Relaxed structures from a DFT study of the Al vacancy on Al/Zr-terminated L12 Al3Zr(100)

They can include metastable forms and reference structures, such as a clean host or a free molecule. Learned potentials proposed many of the starting structures, and made any amorphous part.

A slab (Al55Zr24), relaxed in r2SCAN with the first 32 atoms held:
79
Lattice="8.1727 -8.1727 0 8.1727 8.1727 0 0 0 23" pbc="T T F"
Al 6.13 -6.13 6.5
Zr 4.086 -4.086 6.5
Zr 8.173 -4.086 6.5
Al 2.043 -2.043 6.5
Al 6.13 -2.043 6.5
Al 10.216 -2.043 6.5
Zr 0 0 6.5
Zr 4.086 0 6.5
Zr 8.173 0 6.5
Zr 12.259 0 6.5
Al 2.043 2.043 6.5
Al 6.13 2.043 6.5
Al 10.216 2.043 6.5
Zr 4.086 4.086 6.5
Zr 8.173 4.086 6.5
Al 6.13 6.13 6.5
Al 8.173 -6.13 8.543
Al 6.13 -4.086 8.543
Al 10.216 -4.086 8.543
Al 4.086 -2.043 8.543
Al 8.173 -2.043 8.543
Al 12.259 -2.043 8.543
Al 2.043 0 8.543
Al 6.13 0 8.543
Al 10.216 0 8.543
Al 14.302 0 8.543
Al 4.086 2.043 8.543
Al 8.173 2.043 8.543
Al 12.259 2.043 8.543
Al 6.13 4.086 8.543
Al 10.216 4.086 8.543
Al 8.173 6.13 8.543
Al 6.135 -6.129 10.61
Zr 4.086 -4.087 10.61
Zr 8.18 -4.094 10.612
Al 2.043 -2.038 10.61
Al 6.13 -2.043 10.595
Al 10.216 -2.049 10.61
Zr 0.007 0.007 10.612
Zr 4.079 0.007 10.612
Zr 8.174 0.001 10.61
Zr 12.258 0.001 10.61
Al 2.043 2.043 10.609
Al 6.124 2.043 10.61
Al 10.216 2.043 10.605
Zr 4.079 4.079 10.612
Zr 8.174 4.085 10.61
Al 6.13 6.13 10.595
Al 8.194 -6.129 12.736
Al 6.127 -4.086 12.674
Al 10.216 -4.107 12.736
Al 4.086 -2.046 12.674
Al 8.173 -2.04 12.674
Al 12.259 -2.04 12.674
Al 2.043 0.021 12.736
Al 6.132 0 12.674
Al 10.216 0.006 12.678
Al 14.299 0 12.674
Al 4.065 2.043 12.736
Al 8.178 2.043 12.678
Al 12.253 2.043 12.678
Al 6.132 4.086 12.674
Al 10.216 4.08 12.678
Al 8.173 6.127 12.674
Zr 8.12 -4.034 14.594
Zr 4.138 -0.052 14.594
Zr 8.176 0.003 14.592
Zr 12.256 0.003 14.592
Zr 4.138 4.139 14.594
Zr 8.176 4.083 14.592
Zr 12.256 4.083 14.592
Zr 8.12 8.121 14.594
Al 6.146 -6.129 14.749
Al 10.216 -2.06 14.749
Al 2.043 -2.026 14.749
Al 6.13 -2.043 14.746
Al 6.113 2.043 14.749
Al 6.13 6.13 14.746
Al 10.216 2.043 14.761
